Relaxed surfaces of Li4O3Cs2 (I4/mmm)

Miller indices refer to the conventional cell with roughly a = 3.4 Å, c = 22.0 Å. A slab's termination, or an adsorbate's site, needn't be the most stable one. Unless it was free, the lattice is the bulk crystal's, which may come from another functional.

A (001) slab (2 Cs, 4 Li and 3 O atoms), relaxed in r2SCAN+rVV10:
9
Lattice="3.4665 0 0 0 3.4665 0 0 0 23.8116" pbc="T T F"
Cs 0 0 8.211
O 1.733 1.733 9.75
Li 1.733 0 10.793
Li 0 1.733 10.793
O 0 0 11.906
Li 1.733 0 13.018
Li 0 1.733 13.018
O 1.733 1.733 14.062
Cs 0 0 15.601

A (001) slab (4 Cs, 8 Li and 6 O atoms), relaxed in r2SCAN+rVV10 with the first 10 atoms held:
18
Lattice="3.4665 0 0 0 3.4665 0 0 0 34.6597" pbc="T T F"
O 0 0 11.906
Li 1.733 0 13.031
Li 0 1.733 13.031
O 1.733 1.733 14.089
Cs 0 0 15.622
Cs 1.733 1.733 19.038
O 0 0 20.57
Li 1.733 0 21.629
Li 0 1.733 21.629
O 1.733 1.733 22.754
Cs 0 0 8.211
O 1.733 1.733 9.75
Li 1.733 0 10.793
Li 0 1.733 10.793
Li 1.733 0 23.866
Li 0 1.733 23.866
O 0 0 24.91
Cs 1.733 1.733 26.449
